Relaxed structures: Cmcm TiSi2(010) on Cmcm HfSi2(010)

1 cell of TiSi2(010) on 1 of HfSi2(010), with [100] along [001]; the film is strained by +3.3% and +2.4% in the plane and −1.3% along its normal. The learned potential PET-MAD placed the film on the substrate, for up to three pairs of terminations. DFT then relaxed up to 6 Å on each side of the interface, with the rest of the substrate held and the rest of the film rigid, and the same atoms of each slab alone.

The interface (4 Hf, 16 Si and 4 Ti atoms), relaxed in r2SCAN+rVV10:
24
Lattice="3.6382 0 0 0 3.6495 0 0 0 40.32" pbc="T T F"
Si 2.729 0.003 7.401
Si 0.906 1.823 7.392
Hf 2.728 1.822 9.546
Si 0.909 3.647 10.206
Si 2.729 0 11.784
Hf 0.91 1.825 12.542
Si 0.91 0 14.642
Si 2.729 1.825 14.644
Hf 2.729 0 16.735
Si 0.91 1.825 17.531
Si 2.73 1.825 19.095
Hf 0.911 0 19.687
Ti 2.731 1.825 21.735
Si 0.912 0 22.319
Si 0.912 1.825 23.832
Ti 2.731 0 24.429
Si 0.912 0 26.407
Si 2.732 1.825 26.393
Ti 0.913 1.825 28.349
Si 2.732 0 28.932
Si 2.73 1.826 30.545
Ti 0.91 0 30.998
Si 0.91 1.831 32.989
Si 2.725 3.648 33.008

The strained slab of Cmcm TiSi2(010) alone (8 Si and 4 Ti atoms), relaxed in r2SCAN+rVV10:
12
Lattice="3.6382 0 0 0 3.6495 0 0 0 25.6" pbc="T T F"
Ti 2.734 1.826 7.255
Si 0.915 0.001 7.379
Si 0.915 1.825 9.12
Ti 2.733 0 9.738
Si 0.915 0 11.714
Si 2.734 1.825 11.696
Ti 0.915 1.825 13.657
Si 2.734 0 14.24
Si 2.732 1.826 15.853
Ti 0.912 0 16.306
Si 0.913 1.831 18.297
Si 2.728 3.648 18.316

The interface (4 Hf, 16 Si and 4 Ti atoms), relaxed in r2SCAN+rVV10:
24
Lattice="3.6382 0 0 0 3.6495 0 0 0 40.32" pbc="T T F"
Si 2.729 0.003 7.428
Si 0.906 1.823 7.419
Hf 2.728 1.822 9.574
Si 0.909 3.647 10.233
Si 2.729 0 11.811
Hf 0.91 1.825 12.57
Si 0.91 0 14.67
Si 2.729 1.825 14.672
Hf 2.729 3.649 16.772
Si 0.91 1.824 17.52
Si 2.73 1.824 19.077
Hf 0.911 3.648 19.819
Si 0.911 1.823 21.915
Si 2.73 3.648 21.925
Ti 2.73 1.823 23.874
Si 0.911 3.648 24.459
Si 0.911 1.823 26.036
Ti 2.731 3.648 26.562
Si 2.73 1.823 28.526
Si 0.911 3.648 28.543
Ti 0.912 1.819 30.488
Si 2.729 3.647 31.083
Si 2.729 1.825 32.794
Ti 0.908 3.649 32.948

The strained slab of Cmcm TiSi2(010) alone (8 Si and 4 Ti atoms), relaxed in r2SCAN+rVV10:
12
Lattice="3.6382 0 0 0 3.6495 0 0 0 25.6" pbc="T T F"
Si 0.916 1.819 7.192
Si 2.735 3.644 7.205
Ti 2.736 1.819 9.27
Si 0.916 3.644 9.714
Si 0.917 1.819 11.347
Ti 2.736 3.644 11.936
Si 2.735 1.819 13.9
Si 0.916 3.644 13.916
Ti 0.917 1.816 15.862
Si 2.734 3.644 16.457
Si 2.734 1.821 18.168
Ti 0.913 3.645 18.322

The interface (4 Hf, 16 Si and 4 Ti atoms), relaxed in r2SCAN+rVV10:
24
Lattice="3.6382 0 0 0 3.6495 0 0 0 40.32" pbc="T T F"
Si 2.727 1.825 7.131
Hf 0.907 0 7.834
Si 2.725 0.003 9.907
Si 0.908 1.827 9.902
Hf 2.729 1.825 12.018
Si 0.91 0 12.776
Si 2.729 0 14.328
Hf 0.91 1.825 15.086
Si 0.909 0 17.184
Si 2.728 1.825 17.184
Hf 2.727 0 19.278
Si 0.908 1.825 20.045
Si 0.908 0 21.612
Ti 2.727 1.825 22.146
Si 2.727 0 24.108
Si 0.907 1.825 24.121
Ti 0.908 0 26.066
Si 2.727 1.824 26.643
Si 2.727 3.649 28.201
Ti 0.908 1.825 28.75
Si 0.912 0.003 30.741
Si 2.732 1.827 30.761
Ti 2.729 3.646 32.709
Si 0.91 1.82 33.222

The strained slab of Cmcm TiSi2(010) alone (8 Si and 4 Ti atoms), relaxed in r2SCAN+rVV10:
12
Lattice="3.6382 0 0 0 3.6495 0 0 0 25.6" pbc="T T F"
Si 0.911 3.647 7.077
Ti 2.73 1.822 7.509
Si 0.911 1.822 9.458
Si 2.73 3.647 9.461
Ti 0.911 3.647 11.443
Si 2.73 1.822 12.021
Si 2.73 3.647 13.579
Ti 0.911 1.822 14.128
Si 0.914 0 16.119
Si 2.735 1.825 16.139
Ti 2.732 3.644 18.087
Si 0.913 1.818 18.6
